Relaxed surfaces of RbIn5Te8 (I-4m2)

Miller indices refer to the conventional cell with roughly a = 13.2 Å, c = 6.0 Å. A slab's termination, or an adsorbate's site, needn't be the most stable one. Unless it was free, the lattice is the bulk crystal's, which may come from another functional.

A (100) slab (10 In, 2 Rb and 16 Te atoms), relaxed in r2SCAN+rVV10 with the first 9 atoms held:
28
Lattice="5.9489 0 0 0 13.3034 0 0 0 27.1594" pbc="T T F"
Te 0.181 0 12.126
In 4.462 2.283 12.318
In 4.462 11.02 12.318
Te 0 4.608 12.558
Te 0 8.696 12.558
In 1.487 0 14.602
Te 2.793 2.476 14.602
Rb 2.974 6.652 14.602
Te 2.793 10.828 14.602
Te 0.105 4.339 7.7
Te 0.105 8.965 7.7
In 4.902 6.652 8.52
Rb 0.023 0 8.559
Te 2.97 2.047 9.991
Te 2.97 11.256 9.991
In 1.415 4.343 10.161
In 1.415 8.96 10.161
Te 3.063 6.652 10.602
Te 5.782 4.713 16.619
Te 5.782 8.591 16.619
In 4.484 2.25 16.897
In 4.484 11.053 16.897
Te 0.238 0 17.109
In 1.727 4.503 18.566
In 1.727 8.801 18.566
Te 2.92 2.132 19.178
Te 2.92 11.172 19.178
Te 2.831 6.652 19.791

A (310) slab (30 In, 6 Rb and 48 Te atoms), relaxed in r2SCAN+rVV10 with the first 30 atoms held:
84
Lattice="5.9489 0 0 0 42.0692 0 0 0 28.5208" pbc="T T F"
In 4.462 6.31 12.157
In 1.487 27.345 12.157
Te 2.974 1.293 12.639
Te 0 22.327 12.639
Te 5.768 8.659 12.94
Te 2.793 29.694 12.94
Te 2.974 15.206 12.968
Te 0 36.241 12.968
In 1.487 17.487 13.476
In 4.462 38.522 13.476
In 1.487 3.422 13.601
In 4.462 24.457 13.601
Te 3.156 19.714 14.015
Te 0.181 40.749 14.015
Rb 0 12.621 14.26
Rb 2.974 33.655 14.26
Te 3.156 5.528 14.506
Te 0.181 26.562 14.506
In 4.462 0.785 14.92
In 1.487 21.819 14.92
In 1.487 7.754 15.045
In 4.462 28.789 15.045
Te 2.974 10.035 15.553
Te 5.768 16.583 15.581
Te 0 31.07 15.553
Te 2.793 37.617 15.581
Te 0 2.914 15.882
Te 2.974 23.949 15.882
In 4.462 18.931 16.364
In 1.487 39.966 16.364
Te 5.537 23.336 8.298
Te 2.817 30.927 8.368
Te 0.087 37.688 8.442
Te 2.744 2.226 8.46
Te 5.832 9.845 8.532
In 5.392 35.024 8.873
Te 5.466 14.426 9.044
Te 2.031 17.845 9.33
In 1.305 32.98 9.494
In 5.042 25.533 9.622
In 1.995 4.368 9.695
Te 3.13 6.99 9.767
In 4.618 11.964 9.773
Rb 2.54 21.73 9.769
Te 0.172 28.082 9.755
Rb 0.057 41.716 10.122
In 3.925 16.125 10.574
In 4.314 30.335 10.605
In 1.503 9.175 10.67
Te 3.126 34.848 10.655
In 1.518 37.2 10.764
Te 0.016 18.266 11.169
Te 2.835 25.033 11.34
Te 5.726 3.955 11.375
Te 2.978 39.517 11.357
Te 2.781 11.429 11.736
Te 0.013 32.135 11.833
Te 0.013 35.175 16.688
Te 2.781 13.812 16.785
Te 5.726 21.286 17.145
Te 2.835 0.208 17.18
Te 2.978 27.793 17.164
Te 0.016 6.975 17.352
In 1.518 30.111 17.757
In 3.925 9.116 17.946
In 1.503 16.067 17.851
Te 3.126 32.462 17.865
In 4.314 36.976 17.915
Rb 0.057 25.594 18.399
In 4.618 13.277 18.748
Rb 2.54 3.512 18.752
Te 3.13 18.252 18.754
In 1.995 20.874 18.826
Te 0.172 39.228 18.765
In 5.042 41.778 18.899
In 1.305 34.331 19.027
Te 2.031 7.397 19.191
Te 5.466 10.816 19.476
In 5.392 32.287 19.648
Te 5.832 15.396 19.989
Te 2.744 23.016 20.061
Te 0.087 29.622 20.079
Te 5.537 1.906 20.223
Te 2.817 36.384 20.152

A (301) slab (15 In, 3 Rb and 24 Te atoms), relaxed in r2SCAN+rVV10 with the first 23 atoms held:
42
Lattice="12.9659 0 0 6.1411 11.4194 0 0 0 27.0204" pbc="T T F"
Te 4.144 0.096 11.505
Te 2.047 3.605 11.505
Te 6.112 3.653 11.545
Te 10.948 3.659 11.536
Te 8.408 7.909 11.536
Rb 0 0 11.644
Te 17.06 7.815 11.783
Te 14.963 11.324 11.783
Te 12.746 7.618 11.96
In 6.483 3.875 14.311
In 15.059 3.911 14.258
In 10.577 11.41 14.258
In 10.873 3.838 14.364
In 8.53 7.758 14.364
Te 2.018 1.206 15.101
Te 6.854 1.212 15.091
Te 10.919 1.158 15.061
Te 4.314 5.462 15.091
Te 6.191 9.068 15.061
Rb 15.013 8.973 15.2
Te 12.966 5.368 15.338
Te 10.869 8.877 15.338
Te 8.652 5.171 15.515
Te 8.322 3.353 8.11
Te 6.895 5.741 8.11
In 10.296 6.154 9.6
In 8.562 2.542 10.803
In 6.294 6.337 10.803
In 14.959 6.281 11.224
In 12.617 10.2 11.224
In 10.921 1.149 17.842
In 6.705 1.903 17.781
In 4.851 5.004 17.781
In 6.185 9.074 17.842
In 1.953 1.167 17.948
Rb 10.343 6.181 18.522
Te 16.616 9.93 18.573
Te 4.297 2.568 19.03
Te 12.921 2.701 19.003
Te 8.498 10.1 19.003
Te 8.83 2.519 19.23
Te 6.4 6.584 19.23

A (110) slab (30 In, 6 Rb and 48 Te atoms), relaxed in r2SCAN+rVV10 with the first 51 atoms held:
84
Lattice="9.866 0 0 4.4856 17.0162 0 0 0 34.7139" pbc="T T F"
Te 0 0 12.315
Te 8.073 5.672 12.315
Te 6.279 11.344 12.315
Te 6.208 1.773 12.377
Te 1.864 3.899 12.377
Te 4.415 7.445 12.377
Te 9.937 9.571 12.377
Te 12.487 13.117 12.377
Te 8.143 15.243 12.377
In 4.933 0 14.128
In 0.957 1.862 14.128
In 7.115 3.81 14.128
In 3.14 5.672 14.128
In 9.03 7.535 14.128
In 5.322 9.482 14.128
In 11.212 11.344 14.128
In 7.236 13.207 14.128
In 13.394 15.154 14.128
Te 2.87 0.717 15.878
Te 8.969 2.836 15.941
Te 5.202 4.955 15.878
Te 10.943 6.39 15.878
Te 7.176 8.508 15.941
Te 3.409 10.627 15.878
Te 9.149 12.062 15.878
Te 5.382 14.18 15.941
Te 11.481 16.299 15.878
In 4.036 2.836 17.357
In 2.243 8.508 17.357
In 10.315 14.18 17.357
Rb 0 0 18.831
Te 6.213 1.965 18.831
Te 1.86 3.708 18.831
Rb 8.073 5.672 18.831
Te 4.42 7.637 18.831
Te 9.932 9.38 18.831
Rb 6.279 11.344 18.831
Te 12.492 13.309 18.831
Te 8.139 15.052 18.831
In 4.933 0 20.306
In 3.14 5.672 20.306
In 11.212 11.344 20.306
Te 8.969 2.836 21.722
Te 7.176 8.508 21.722
Te 5.382 14.18 21.722
Te 2.761 1.063 21.784
Te 5.312 4.609 21.784
Te 10.833 6.735 21.784
Te 3.518 10.281 21.784
Te 9.04 12.407 21.784
Te 11.591 15.953 21.784
In 5.186 1.035 8.13
Te 10.546 7.781 8.748
In 10.837 10.55 8.702
Te 5.559 3.839 8.884
Te 8.963 12.452 9.112
Te 11.635 16.181 9.182
Te 2.65 0.702 9.394
Te 3.598 10.728 9.448
Rb 8.958 2.586 9.879
Rb 7.093 8.577 9.942
Rb 5.312 14.298 9.922
In 10.369 14.306 10.796
In 3.969 2.695 10.857
In 2.328 8.627 10.907
In 10.185 4.576 23.491
In 6.051 6.773 23.509
In 8.061 10.368 23.53
In 7.935 1.046 23.551
In 4.064 2.792 23.644
In 2.307 8.42 23.574
In 4.358 12.392 23.577
In 10.281 14.177 23.582
In 6.449 15.962 23.576
Te 8.439 6.272 25.192
Te 0.022 0.063 25.286
Te 6.133 2.116 25.344
Te 9.797 8.761 25.266
Te 6.234 11.324 25.344
Te 12.05 12.869 25.268
Te 2.201 3.907 25.355
Te 4.179 7.551 25.387
Te 8.429 15.149 25.353
In 11.742 15.854 26.602

A (100) slab (20 In, 4 Rb and 32 Te atoms), relaxed in r2SCAN+rVV10 with the first 24 atoms held:
56
Lattice="11.8977 0 0 0 13.3034 0 0 0 29.2034" pbc="T T F"
In 4.462 2.283 12.318
In 10.41 2.283 12.318
In 4.462 11.02 12.318
In 10.41 11.02 12.318
Te 0 4.608 12.558
Te 5.949 4.608 12.558
Te 0 8.696 12.558
Te 5.949 8.696 12.558
In 1.487 0 14.602
In 7.436 0 14.602
Te 2.793 2.476 14.602
Te 8.742 2.476 14.602
Rb 2.974 6.652 14.602
Rb 8.923 6.652 14.602
Te 2.793 10.828 14.602
Te 8.742 10.828 14.602
Te 0 4.608 16.646
Te 5.949 4.608 16.646
Te 0 8.696 16.646
Te 5.949 8.696 16.646
In 4.462 2.283 16.885
In 10.41 2.283 16.885
In 4.462 11.02 16.885
In 10.41 11.02 16.885
Te 0.132 4.196 7.782
Te 0.132 9.107 7.782
In 11.179 6.652 8.321
Rb 0.354 0 8.54
Te 3.101 2.164 9.941
Te 3.101 11.139 9.941
Te 8.886 1.926 9.992
Te 8.886 11.378 9.992
In 1.582 4.476 10.225
In 1.582 8.828 10.225
Te 3.249 6.652 10.532
Te 9.309 6.652 10.529
In 7.775 4.311 10.605
In 7.775 8.993 10.605
Te 6.129 0 12.142
Te 0.179 0 12.151
Te 0.179 0 17.052
Te 6.129 0 17.062
In 7.775 4.311 18.598
In 7.775 8.993 18.598
Te 3.249 6.652 18.671
Te 9.309 6.652 18.674
In 1.582 4.476 18.979
In 1.582 8.828 18.979
Te 8.886 1.926 19.211
Te 8.886 11.378 19.211
Te 3.101 2.164 19.262
Te 3.101 11.139 19.262
Rb 0.354 0 20.664
In 11.179 6.652 20.882
Te 0.132 4.196 21.422
Te 0.132 9.107 21.422
